Relaxed point defects in C18B23N23 (Cm)

Each is one defect in a periodic cell, named by the atoms that it adds and removes. Nearby atoms may have rearranged, and its site needn't be the most stable one. Unless it was free, the lattice is the bulk crystal's, which may come from another functional.

One C vacancy (B69C53N69, charge +1, atomic moments summing to 0.7 μB), loosely relaxed in r2SCAN+rVV10:
191
Lattice="3.8551 0 7.9082 -8.8173 0 4.0219 1.9276 -19.9215 3.9541" pbc="T T T"
C -0.57 -2.337 1.279
C -0.829 -3.583 1.931
C -0.851 -1.069 1.935
B -0.835 -6.117 2.023
C -1.389 -3.631 3.267
C -1.405 -1.159 3.252
N -1.388 -11.138 3.372
N -1.387 -8.618 3.371
N -1.393 -6.091 3.356
N -4.956 -3.772 3.407
N -4.97 -1.263 3.401
C 1.916 -15.102 3.929
C -1.674 -2.411 3.917
B 1.917 -12.584 4.036
B -1.659 -12.398 4.034
B 1.924 -10.064 4.023
B -1.66 -9.882 4.033
B 1.927 -7.546 4.021
B -1.664 -7.366 4.035
B 1.941 -5.031 4.026
C -1.657 -4.855 3.95
B 1.934 -2.522 4.023
B 1.923 -0.011 4.016
B -5.223 -5.022 4.07
B -5.233 -2.517 4.068
B -5.249 -0.009 4.06
C 1.343 -19.703 5.239
C -2.23 -2.414 5.237
C 1.374 -15.289 5.257
N 1.365 -12.621 5.349
N 1.368 -10.077 5.346
N 1.37 -7.553 5.347
C -2.201 -4.844 5.255
N 1.364 -0.01 5.342
N -2.221 -17.419 5.362
N -2.209 -14.909 5.366
N -2.218 -12.399 5.36
N -5.795 -10.042 5.394
N -2.215 -9.891 5.36
N -5.792 -7.537 5.392
N -2.215 -7.392 5.358
N -5.774 -5.03 5.4
N 1.388 -5.036 5.354
N -5.784 -2.52 5.396
N 1.38 -2.522 5.35
N -5.804 -0.01 5.387
C -2.488 -3.636 5.9
C -2.52 -1.201 5.901
B -2.495 -18.676 6.023
C 1.046 -18.436 5.96
C 1.067 -16.529 5.965
B -2.489 -16.169 6.025
B 1.096 -13.909 5.975
B -2.488 -13.658 6.022
B 1.098 -11.337 6.001
B -2.489 -11.147 6.021
B 1.096 -8.809 6.004
B -2.487 -8.644 6.022
B 1.106 -6.288 6.009
B -2.489 -6.14 5.996
B 1.11 -3.775 6.012
B 1.097 -1.265 6.006
B -6.068 -11.284 6.062
B -6.067 -8.787 6.055
B -6.057 -6.28 6.057
B -6.052 -3.772 6.06
B -6.067 -1.264 6.053
C 0.501 -18.642 7.245
C -6.632 -16.252 7.176
C -3.049 -3.661 7.243
C -3.071 -1.217 7.222
N -3.053 -18.676 7.349
C 0.515 -16.296 7.265
N 0.537 -13.855 7.308
N 0.544 -11.324 7.323
N -3.044 -11.14 7.349
N 0.541 -8.804 7.33
N 0.551 -6.288 7.336
N -3.046 -6.103 7.333
N 0.553 -3.775 7.338
N 0.542 -1.264 7.333
N -3.049 -16.165 7.35
N -6.639 -13.866 7.386
N -3.042 -13.654 7.351
N -6.621 -11.332 7.391
N -6.621 -8.807 7.383
N -3.04 -8.622 7.35
N -6.611 -6.292 7.385
N -6.607 -3.779 7.387
N -6.617 -1.267 7.382
C -6.889 -17.468 7.707
C 0.233 -19.881 7.875
C 0.261 -15.057 7.915
C -3.313 -4.87 7.933
C -3.339 -2.44 7.901
C 3.833 -2.404 7.872
C -3.349 0.001 7.875
C 0.204 -17.465 7.965
B -3.327 -17.423 8.01
B 3.847 -17.424 7.968
B -3.313 -14.915 8.013
B 3.858 -14.913 7.97
B 0.266 -12.564 7.985
B -3.316 -12.399 8.01
B 3.85 -12.397 7.966
B 0.269 -10.055 7.988
B -3.314 -9.885 8.011
B 3.848 -9.88 7.967
B 0.273 -7.54 7.992
B -3.318 -7.372 8.016
B 3.844 -7.363 7.972
B 0.285 -5.026 8
B 0.277 -2.518 7.997
B 0.264 -0.009 7.991
C -0.328 -19.903 9.203
C -0.335 -17.478 9.24
C -0.289 -15.055 9.22
C -3.856 -4.842 9.244
C 3.309 -4.807 9.197
C -3.888 -2.416 9.229
C -3.9 -0.004 9.195
N -3.882 -17.421 9.337
N 3.287 -17.421 9.292
N -3.874 -14.91 9.339
N 3.303 -14.909 9.298
N -0.285 -12.527 9.305
N -3.873 -12.4 9.337
N 3.294 -12.398 9.293
N -0.286 -10.039 9.315
N -3.869 -9.892 9.339
N 3.294 -9.885 9.293
N -0.284 -7.535 9.319
N -3.869 -7.39 9.34
N 3.293 -7.375 9.294
N -0.267 -5.027 9.328
N -0.279 -2.518 9.325
N -0.295 -0.008 9.316
C -0.611 -18.704 9.876
C -0.584 -16.243 9.878
B -0.565 -13.765 9.945
C -4.142 -3.634 9.893
C -4.173 -1.193 9.887
B -4.15 -18.678 10.001
B 3.015 -18.678 9.954
B -4.148 -16.17 10.001
B 3.019 -16.169 9.955
B -4.143 -13.659 10
B 3.023 -13.657 9.955
B -0.558 -11.279 9.977
B -4.143 -11.147 9.999
B 3.021 -11.143 9.953
B -0.558 -8.783 9.979
B -4.14 -8.642 10.001
B 3.023 -8.633 9.953
B -0.548 -6.276 9.985
B -4.142 -6.137 9.982
B -0.546 -3.769 9.988
B -0.561 -1.262 9.981
C -1.155 -18.7 11.178
C -1.135 -16.23 11.193
C -4.7 -3.637 11.238
C -4.725 -1.167 11.23
N -4.692 -18.677 11.333
N 2.458 -18.675 11.28
N -4.693 -16.165 11.332
N 2.463 -16.165 11.282
N -1.123 -13.796 11.281
N -4.693 -13.651 11.33
N 2.472 -13.652 11.284
N -1.113 -11.298 11.306
N -4.697 -11.137 11.327
N -1.113 -8.791 11.308
N -4.695 -8.617 11.328
N -1.102 -6.282 11.314
N -4.701 -6.092 11.317
C 5.743 -19.857 11.797
C -1.417 -17.462 11.825
B 2.191 -17.423 11.943
C -1.391 -15.014 11.87
B 2.2 -14.914 11.945
C -4.966 -4.852 11.917
B -1.395 -12.537 11.977
B -1.386 -10.04 11.972
B -1.381 -7.533 11.972
C -1.965 -17.479 13.125
C -1.934 -15.038 13.167
N -1.945 -12.532 13.305
C -2.239 -18.7 13.77
C -2.216 -16.251 13.768
B -2.223 -13.784 13.935
C -2.793 -18.692 15.082

One N vacancy (B69C54N68, charge +1), loosely relaxed in r2SCAN+rVV10:
191
Lattice="3.8551 0 7.9082 -8.8173 0 4.0219 1.9276 -19.9215 3.9541" pbc="T T T"
C -0.59 -2.449 1.272
C -0.598 0 1.276
C -0.852 -3.672 1.929
C -0.874 -1.222 1.935
B -0.849 -6.178 2.018
C -1.413 -3.691 3.267
C -1.432 -1.227 3.255
N -1.386 -11.171 3.374
N -1.389 -8.659 3.372
N -1.409 -6.141 3.354
N -4.947 -3.741 3.409
N -4.963 -1.231 3.445
C 1.89 -17.457 3.903
C 1.905 -15.014 3.933
C -1.702 -2.465 3.921
C -1.71 0 3.911
B 1.907 -12.513 4.011
B -1.654 -12.427 4.036
B 1.92 -10.004 4.01
B -1.659 -9.919 4.035
B 1.926 -7.495 4.012
B -1.672 -7.409 4.035
B 1.942 -4.992 4.022
C -1.68 -4.908 3.955
B 1.948 -2.493 4.01
B 1.94 0 4.03
B -5.218 -4.993 4.07
B -5.211 -2.505 4.066
B -5.221 0 4.098
C 1.337 -17.473 5.226
C 1.361 -15.037 5.235
C -2.256 -2.45 5.243
C -2.272 0 5.244
N 1.356 -12.493 5.334
N 1.365 -9.997 5.337
N 1.37 -7.495 5.338
N 1.388 -4.99 5.346
C -2.223 -4.886 5.257
N 1.387 -2.487 5.333
N 1.377 0 5.338
N -2.209 -17.434 5.382
N -2.192 -14.931 5.371
N -2.21 -12.429 5.363
N -5.797 -9.994 5.383
N -2.213 -9.926 5.362
N -5.792 -7.489 5.385
N -2.222 -7.429 5.359
N -5.771 -4.978 5.396
N -5.759 -2.456 5.392
C 1.053 -18.701 5.888
C 1.075 -16.25 5.882
C -2.512 -3.673 5.903
C -2.541 -1.222 5.905
B -2.482 -18.684 6.04
B -2.469 -16.179 6.032
B -2.475 -13.682 6.028
B 1.076 -13.744 5.971
B -6.072 -11.24 6.044
B -2.485 -11.179 6.024
B 1.089 -11.242 5.999
B -6.068 -8.741 6.045
B -2.488 -8.68 6.023
B 1.094 -8.745 5.999
B -2.502 -6.179 5.996
B 1.104 -6.241 6.003
B 1.111 -3.739 6.005
B 1.102 -1.249 6.006
B -6.057 -6.235 6.051
B -6.044 -3.731 6.063
B -6.025 -1.235 6.054
C 0.495 -18.696 7.209
C 0.513 -16.231 7.22
C -3.069 -3.691 7.243
C -3.093 -1.227 7.228
C -6.644 -16.231 7.268
N 0.517 -13.781 7.307
N 0.535 -11.264 7.325
N 0.541 -8.751 7.327
N -3.042 -8.659 7.349
N 0.551 -6.245 7.33
N -3.061 -6.141 7.332
N 0.554 -3.738 7.333
N 0.544 -1.247 7.331
N -3.037 -18.69 7.399
N -3.021 -16.181 7.363
N -6.644 -13.781 7.353
N -3.028 -13.679 7.357
N -6.627 -11.263 7.369
N -3.039 -11.172 7.351
N -6.623 -8.75 7.371
N -6.612 -6.242 7.375
N -6.6 -3.736 7.377
N -6.583 -1.221 7.352
C 0.225 -17.457 7.875
C 0.246 -15.015 7.907
C -3.331 -4.908 7.933
C 3.834 -4.908 7.888
C -3.357 -2.466 7.898
C 3.819 -2.465 7.857
C -3.368 -0.001 7.887
C 3.819 0 7.852
B -3.286 -17.417 8.02
B 3.876 -17.429 7.964
B -3.29 -14.929 8.024
B 3.871 -14.931 7.977
B 0.253 -12.513 7.988
B -3.308 -12.427 8.014
B 3.854 -12.427 7.967
B 0.267 -10.004 7.988
B -3.313 -9.919 8.012
B 3.849 -9.919 7.966
B 0.273 -7.496 7.99
B -3.325 -7.41 8.013
B 3.837 -7.409 7.967
B 0.288 -4.99 7.994
B 0.275 -2.492 8.001
B 0.269 0 7.992
C -0.33 -17.472 9.197
C -0.297 -15.036 9.21
C -3.872 -4.886 9.236
C 3.29 -4.885 9.19
C -3.904 -2.45 9.223
C -3.917 0 9.224
N -3.833 -17.466 9.347
N 3.315 -17.435 9.287
N -3.843 -14.944 9.35
N 3.318 -14.932 9.301
N -0.297 -12.493 9.311
N -3.865 -12.433 9.339
N 3.299 -12.428 9.293
N -0.287 -9.997 9.315
N -3.869 -9.928 9.338
N 3.296 -9.925 9.292
N -0.283 -7.494 9.317
N -3.876 -7.43 9.335
N 3.286 -7.429 9.289
N -0.264 -4.991 9.324
N -0.28 -2.488 9.336
N -0.289 0 9.328
C -0.614 -18.7 9.859
C -0.585 -16.25 9.856
B -0.577 -13.744 9.948
C -4.159 -3.673 9.883
C -4.184 -1.222 9.887
B -4.099 -18.688 10.007
B 3.03 -18.673 9.96
B -4.117 -16.191 10.017
B 3.04 -16.184 9.959
B -4.13 -13.687 10.005
B 3.034 -13.681 9.958
B -4.14 -11.181 10
B -0.563 -11.242 9.976
B 3.024 -11.178 9.955
B -4.143 -8.681 9.999
B -0.558 -8.744 9.977
B 3.02 -8.68 9.954
B -4.155 -6.179 9.973
B -0.547 -6.24 9.981
B -0.54 -3.744 9.986
B -0.552 -1.238 9.994
C -1.167 -18.695 11.181
C -1.143 -16.231 11.196
C -4.715 -3.691 11.223
C -4.728 -1.227 11.213
N -4.655 -18.701 11.306
N 2.471 -18.675 11.285
N -4.671 -16.186 11.332
N 2.482 -16.184 11.287
N -1.136 -13.781 11.284
N -4.683 -13.681 11.331
N 2.481 -13.678 11.285
N -1.117 -11.263 11.302
N -4.695 -11.172 11.326
N -1.112 -8.75 11.305
N -4.698 -8.659 11.325
N -1.1 -6.243 11.31
N -4.714 -6.141 11.308
C -1.43 -17.457 11.852
C -1.406 -15.014 11.885
B 2.216 -14.932 11.949
B 2.202 -17.43 11.954
B -1.4 -12.513 11.966
B -1.386 -10.003 11.965
B -1.38 -7.495 11.968
C -1.977 -17.472 13.176
C -1.947 -15.036 13.188
N -1.951 -12.492 13.288
C -2.257 -18.7 13.84
C -2.233 -16.249 13.836
B -2.229 -13.743 13.926
C -2.801 -18.695 15.166

One N vacancy (B69C54N68, charge -1), loosely relaxed in r2SCAN+rVV10:
191
Lattice="3.8551 0 7.9082 -8.8173 0 4.0219 1.9276 -19.9215 3.9541" pbc="T T T"
C -0.6 -2.434 1.279
C -0.857 -3.655 1.938
C -0.885 -1.205 1.94
B -0.846 -6.16 2.018
C -1.413 -3.672 3.271
C -1.435 -1.207 3.261
N -1.375 -11.162 3.374
N -1.382 -8.648 3.37
N -1.403 -6.131 3.354
N -4.943 -3.775 3.399
N -4.954 -1.269 3.396
C 1.876 -17.445 3.902
C 1.894 -15.004 3.935
C -1.702 -2.444 3.93
B -1.65 -12.423 4.034
B -1.649 -9.908 4.034
B 1.93 -7.52 4.014
B -1.666 -7.392 4.032
B 1.953 -5.017 4.018
C -1.679 -4.889 3.962
B 1.94 -2.517 4.015
B 1.931 -0.014 4.011
B 1.883 -12.501 4.053
B 1.905 -10.036 4.052
B -5.209 -5.02 4.063
B -5.222 -2.519 4.06
B -5.23 -0.015 4.057
C 1.313 -19.904 5.229
C 1.323 -17.455 5.227
C 1.349 -15.022 5.232
N 1.372 -7.521 5.336
N 1.398 -5.026 5.346
C -2.219 -4.872 5.258
N 1.385 -2.522 5.342
C -2.255 -2.434 5.256
N 1.376 -0.015 5.338
N -2.196 -17.432 5.365
N -2.19 -14.926 5.367
N 1.314 -12.472 5.393
N -2.214 -12.422 5.356
N -5.795 -10.013 5.385
N 1.341 -10.035 5.397
N -2.201 -9.915 5.362
N -5.787 -7.53 5.384
N -2.216 -7.418 5.357
N -5.762 -5.025 5.39
N -5.777 -2.52 5.386
N -5.786 -0.014 5.383
C 1.04 -18.681 5.892
C 1.059 -16.239 5.89
C -2.512 -3.657 5.915
C -2.538 -1.203 5.916
B -2.473 -18.686 6.024
B -2.463 -16.183 6.028
B 1.065 -13.752 5.956
B -2.474 -13.679 6.022
B -2.468 -11.172 6.025
B 1.091 -8.761 5.993
B -2.481 -8.667 6.021
B -6.048 -6.269 6.046
B 1.111 -6.268 6.002
B -2.5 -6.162 5.996
B 1.119 -3.77 6.005
B -6.056 -1.265 6.045
B 1.108 -1.267 6.001
B -6.075 -11.252 6.057
B 1.028 -11.256 6.136
B -6.069 -8.771 6.058
B -6.043 -3.768 6.051
C 0.49 -18.672 7.215
C 0.509 -16.198 7.213
C -3.068 -3.672 7.249
C -3.087 -1.205 7.236
N -3.029 -18.684 7.35
C -6.652 -16.212 7.265
N 0.513 -13.717 7.285
N -3.041 -11.162 7.347
N 0.534 -8.825 7.306
N -3.038 -8.65 7.346
N 0.556 -6.297 7.327
N -3.059 -6.133 7.33
N 0.564 -3.781 7.331
N 0.554 -1.272 7.327
N -3.019 -16.177 7.354
N -6.658 -13.76 7.371
N -3.028 -13.67 7.35
N -6.634 -11.272 7.391
N -6.628 -8.785 7.394
N -6.602 -6.277 7.374
N -6.598 -3.771 7.377
N -6.611 -1.267 7.372
C 0.213 -19.901 7.879
C 0.224 -17.431 7.879
C 0.241 -14.966 7.904
B 0.284 -12.416 7.913
B 0.27 -10.116 7.913
C -3.334 -4.891 7.938
C 3.83 -4.89 7.893
C -3.355 -2.442 7.906
C 3.808 -2.445 7.861
B -3.297 -17.432 8.014
B 3.865 -17.432 7.968
B -3.291 -14.93 8.016
B 3.877 -14.93 7.973
B -3.309 -12.421 8.008
B 3.868 -12.42 7.97
B -3.313 -9.91 8.006
B 3.86 -9.908 7.965
B 0.272 -7.554 7.98
B -3.324 -7.394 8.007
B 3.839 -7.392 7.962
B 0.296 -5.031 7.994
B 0.287 -2.524 7.991
B 0.28 -0.018 7.989
C -0.338 -19.9 9.205
C -0.325 -17.446 9.202
C -0.293 -15.005 9.201
C -3.873 -4.872 9.233
C 3.291 -4.871 9.189
C -3.907 -2.432 9.232
N -3.852 -17.43 9.34
N 3.313 -17.431 9.296
N -3.846 -14.924 9.343
N 3.327 -14.924 9.301
N -0.273 -12.452 9.255
N -3.866 -12.419 9.335
N 3.329 -12.419 9.303
N -0.28 -10.052 9.255
N -3.87 -9.915 9.334
N 3.31 -9.915 9.295
N -0.281 -7.536 9.302
N -3.877 -7.418 9.331
N 3.289 -7.417 9.287
N -0.256 -5.031 9.321
N -0.268 -2.523 9.317
N -0.276 -0.017 9.315
C -0.608 -18.675 9.866
C -0.583 -16.222 9.861
B -0.563 -13.713 9.914
B -0.551 -8.789 9.938
C -4.165 -3.655 9.89
C -4.191 -1.202 9.891
B -4.13 -18.684 9.999
B 3.036 -18.685 9.955
B -4.122 -16.182 10.004
B 3.048 -16.182 9.961
B -4.13 -13.678 10.001
B 3.047 -13.678 9.959
B -0.567 -11.255 9.966
B -4.136 -11.17 9.998
B 3.04 -11.171 9.957
B -4.144 -8.666 9.994
B 3.027 -8.667 9.952
B -0.541 -6.275 9.975
B -4.156 -6.16 9.97
B -0.534 -3.771 9.981
B -0.545 -1.268 9.978
C -1.159 -18.671 11.191
C -1.137 -16.204 11.194
C -4.721 -3.673 11.224
C -4.743 -1.209 11.212
N -4.686 -18.683 11.326
N 2.481 -18.686 11.282
N -4.674 -16.177 11.331
N 2.493 -16.179 11.287
N -1.128 -13.754 11.266
N -4.677 -13.669 11.331
N 2.483 -13.671 11.282
N -1.117 -11.272 11.293
N -4.674 -11.161 11.332
N -1.105 -8.786 11.278
N -4.697 -8.648 11.321
N -1.092 -6.282 11.304
N -4.715 -6.131 11.305
C 5.72 -19.907 11.81
C -1.437 -19.898 11.853
C -1.425 -17.434 11.856
B 2.216 -17.435 11.947
C -1.405 -14.992 11.884
B 2.222 -14.932 11.949
B -1.399 -12.514 11.963
B -1.386 -10.022 11.96
B -1.373 -7.531 11.957
C -1.991 -19.898 13.182
C -1.978 -17.451 13.179
C -1.949 -15.013 13.188
N -1.951 -12.488 13.292
C -2.264 -18.679 13.846
C -2.238 -16.231 13.84
B -2.236 -13.734 13.937
C -2.819 -18.678 15.171

One interstitial B atom (B70C54N69, charge +1), loosely relaxed in r2SCAN+rVV10:
193
Lattice="3.8551 0 7.9082 -8.8173 0 4.0219 1.9276 -19.9215 3.9541" pbc="T T T"
C -0.694 -2.446 1.243
C -0.623 -0.003 1.265
C -0.979 -3.672 1.889
C -0.932 -1.217 1.917
B -0.923 -6.178 1.99
C -1.534 -3.688 3.208
C -1.488 -1.225 3.232
N -1.492 -6.14 3.316
N -1.331 -11.156 3.388
N -1.388 -8.65 3.363
N -5.045 -1.248 3.352
C -1.798 -4.904 3.895
C -1.803 -2.461 3.876
C -1.727 -0.001 3.903
B -1.626 -9.907 4.04
B 1.934 -7.51 4.01
B -1.711 -7.404 4.008
B -5.476 -5.036 3.977
B 1.89 -5 3.989
B -5.451 -2.451 3.988
B 1.886 -2.496 3.987
B -1.59 -12.412 4.055
C 1.367 -17.479 5.24
C -2.357 -4.888 5.181
C -2.36 -2.446 5.186
C -2.278 -0.006 5.237
C 1.422 -15.043 5.26
N 1.388 -7.508 5.337
N -2.26 -7.421 5.333
N -5.928 -5.004 5.319
N 1.357 -5.004 5.319
N -5.914 -2.496 5.326
N 1.348 -2.498 5.315
N -2.155 -17.414 5.378
N -2.129 -14.912 5.389
N 1.424 -12.504 5.362
N -2.143 -12.41 5.382
N -5.752 -10.007 5.397
N 1.418 -10.008 5.355
N -2.176 -9.91 5.37
N -5.818 -7.504 5.365
C -2.652 -3.674 5.825
C 1.059 -18.705 5.891
C 1.124 -16.256 5.902
B -2.576 -6.169 5.937
C -2.588 -1.226 5.874
B -2.446 -18.663 6.029
B -2.415 -16.165 6.046
B 1.145 -13.754 6.002
B -2.409 -13.666 6.047
B 1.153 -11.254 6.023
B -2.428 -11.164 6.039
B -6.05 -8.758 6.048
B 1.133 -8.757 6.009
B -2.477 -8.668 6.018
B -6.125 -6.258 6.018
B 1.103 -6.252 5.989
B -6.187 -3.747 5.994
B 1.069 -3.747 5.975
B -6.11 -1.236 6.025
B 1.095 -1.243 5.984
B -6.015 -11.254 6.066
C -3.181 -3.691 7.15
C 0.507 -18.699 7.214
C 0.568 -16.241 7.242
C -3.108 -1.243 7.216
C -6.597 -16.24 7.286
N 0.588 -13.793 7.34
N 0.583 -8.762 7.338
N 0.556 -6.258 7.319
N -3.099 -6.119 7.302
N -6.678 -3.752 7.335
N 0.506 -3.75 7.296
N 0.554 -1.242 7.315
N -3.003 -18.666 7.356
N -2.968 -16.164 7.372
N -6.581 -13.79 7.381
N -2.962 -13.659 7.373
N -6.568 -11.274 7.392
N 0.603 -11.274 7.351
N -2.981 -11.153 7.366
N -6.592 -8.763 7.377
N -3.019 -8.639 7.353
N -6.634 -6.257 7.357
N -6.635 -1.247 7.357
C 3.704 -2.463 7.842
C 3.808 -0.002 7.846
C -6.895 -17.461 7.942
C 0.265 -17.465 7.893
C 0.315 -15.026 7.935
C -3.362 -4.901 7.867
C 3.706 -4.906 7.866
C -3.387 -2.47 7.852
C -3.325 -0.008 7.909
B -3.323 -19.908 8
B 3.858 -19.913 7.96
B -3.258 -17.414 8.027
C -6.855 -15.024 7.978
B -3.232 -14.916 8.037
B 0.324 -12.523 8.019
B -3.245 -12.411 8.031
B -6.849 -10.016 8.049
B 0.323 -10.015 8.007
B -3.27 -9.905 8.022
B 3.888 -9.909 7.973
B 0.295 -7.506 7.987
B -3.31 -7.4 8.016
B 3.819 -7.403 7.951
B 0.254 -5 7.961
B 0.259 -2.491 7.96
B -6.846 -12.524 8.06
C -0.282 -17.486 9.22
C -0.226 -15.047 9.242
C 3.177 -4.888 9.158
N -3.873 -19.917 9.326
N 3.306 -19.915 9.284
N 3.344 -17.414 9.304
N 3.373 -14.912 9.316
N -0.224 -12.503 9.342
N 3.361 -12.412 9.311
N -0.232 -10.006 9.334
N -3.828 -9.91 9.345
N 3.332 -9.914 9.298
N -0.278 -7.503 9.311
N -3.836 -7.413 9.347
N 3.254 -7.423 9.268
N -0.352 -5.009 9.267
C -3.677 -4.871 9.29
C -3.737 -2.476 9.275
N -0.32 -2.485 9.276
C -3.861 -0.011 9.256
N -3.814 -17.415 9.352
N -3.787 -14.912 9.363
N -3.803 -12.411 9.355
B -0.811 -3.738 9.784
C -0.583 -18.71 9.873
C -0.522 -16.259 9.885
B 3.023 -8.672 9.945
B -0.614 -6.249 9.933
C -4.287 -3.681 9.918
C -4.105 -1.219 9.934
B -0.583 -1.239 9.943
B -4.114 -18.662 10.004
B 3.053 -18.664 9.957
B -4.074 -16.165 10.021
B 3.087 -16.166 9.974
B -0.504 -13.755 9.982
B -4.068 -13.667 10.021
B 3.096 -13.667 9.976
B -0.497 -11.253 10.001
B -4.087 -11.165 10.013
B 3.077 -11.166 9.968
B -0.53 -8.755 9.981
B -4.116 -8.67 10.005
B -4.078 -6.173 10.012
B -2.712 -3.692 9.984
N -1.606 -3.742 11.104
C -1.121 -18.71 11.21
C -1.08 -16.244 11.224
N -1.236 -6.251 11.242
C -4.914 -3.693 11.204
C -4.739 -1.231 11.21
N -4.666 -18.665 11.329
N 2.505 -18.664 11.286
N -4.631 -16.163 11.345
N 2.535 -16.163 11.301
N -1.065 -13.791 11.316
N -4.622 -13.66 11.348
N 2.545 -13.66 11.305
N -1.052 -11.272 11.326
N -4.639 -11.157 11.34
N -1.093 -8.76 11.306
N -4.674 -8.649 11.325
N -4.746 -6.135 11.291
B 2.221 -19.914 11.939
C -1.377 -17.466 11.88
C -1.34 -15.026 11.913
B -1.422 -7.511 11.943
B -4.92 -17.414 12
B 2.25 -17.414 11.957
B -4.892 -14.917 12.011
B 2.276 -14.916 11.968
B -1.332 -12.523 11.994
B -4.902 -12.413 12.006
B -1.341 -10.015 11.98
C -1.934 -17.48 13.198
C -1.886 -15.043 13.213
N 1.664 -19.915 13.268
N -1.884 -12.503 13.315
C -2.222 -18.705 13.86
C -2.183 -16.255 13.857
B -2.166 -13.753 13.955
C -2.779 -18.699 15.177
